Relaxed point defects in CoPt (P4/mmm)

Each is one defect in a periodic cell, named by the atoms that it adds and removes. Nearby atoms may have rearranged, and its site needn't be the most stable one. Unless it was free, the lattice is the bulk crystal's, which may come from another functional.

One Co vacancy (Co31Pt32, net moment 76 μB), relaxed in r2SCAN:
63
Lattice="-5.3508 -5.3508 7.4632 -5.3508 5.3508 7.4632 -21.4032 0 14.9264" pbc="T T T"
Co -2.675 -2.675 3.732
Co -5.351 0 3.732
Co -2.675 2.675 3.732
Pt -4.01 -1.339 5.579
Pt -4.01 1.339 5.579
Co -8.028 -2.673 7.463
Co -5.351 -2.599 7.463
Co -10.702 0 7.463
Co -8.018 0 7.463
Co -5.351 0 7.463
Co -5.351 2.599 7.463
Co -8.028 2.673 7.463
Pt -9.363 -4.01 9.347
Pt -6.679 -4.023 9.273
Pt -9.365 -1.337 9.326
Pt -9.365 1.337 9.326
Pt -9.363 4.01 9.347
Pt -6.679 4.023 9.273
Co -13.377 -2.675 11.195
Co -10.702 -2.641 11.207
Co -16.052 0 11.195
Co -13.342 0 11.207
Co -10.702 0 11.238
Co -8.061 0 11.207
Co -10.702 2.641 11.207
Co -13.377 2.675 11.195
Pt -12.043 -4.012 13.042
Pt -14.714 -1.341 13.042
Pt -14.714 1.341 13.042
Pt -12.043 4.012 13.042
Pt -14.716 -4.014 13.064
Pt -12.029 -1.328 13.116
Pt -12.029 1.328 13.116
Pt -14.716 4.014 13.064
Co -18.726 -2.678 14.926
Co -16.052 -2.668 14.926
Co -18.652 0 14.926
Co -16.052 0 14.926
Co -13.453 0 14.926
Co -18.726 2.678 14.926
Co -16.052 2.668 14.926
Pt -20.076 -1.328 16.736
Pt -20.076 1.328 16.736
Pt -20.062 -4.012 16.811
Pt -17.389 -4.014 16.789
Pt -17.391 -1.341 16.811
Pt -17.391 1.341 16.811
Pt -20.062 4.012 16.811
Pt -17.389 4.014 16.789
Co -21.403 -2.641 18.646
Co -24.044 0 18.646
Co -21.403 0 18.615
Co -18.763 0 18.646
Co -21.403 2.641 18.646
Pt -22.742 -4.01 20.505
Pt -22.74 -1.337 20.527
Pt -22.74 1.337 20.527
Pt -22.742 4.01 20.505
Pt -25.426 -4.023 20.58
Pt -25.426 4.023 20.58
Co -24.086 0 22.39
Pt -28.095 -1.339 24.274
Pt -28.095 1.339 24.274
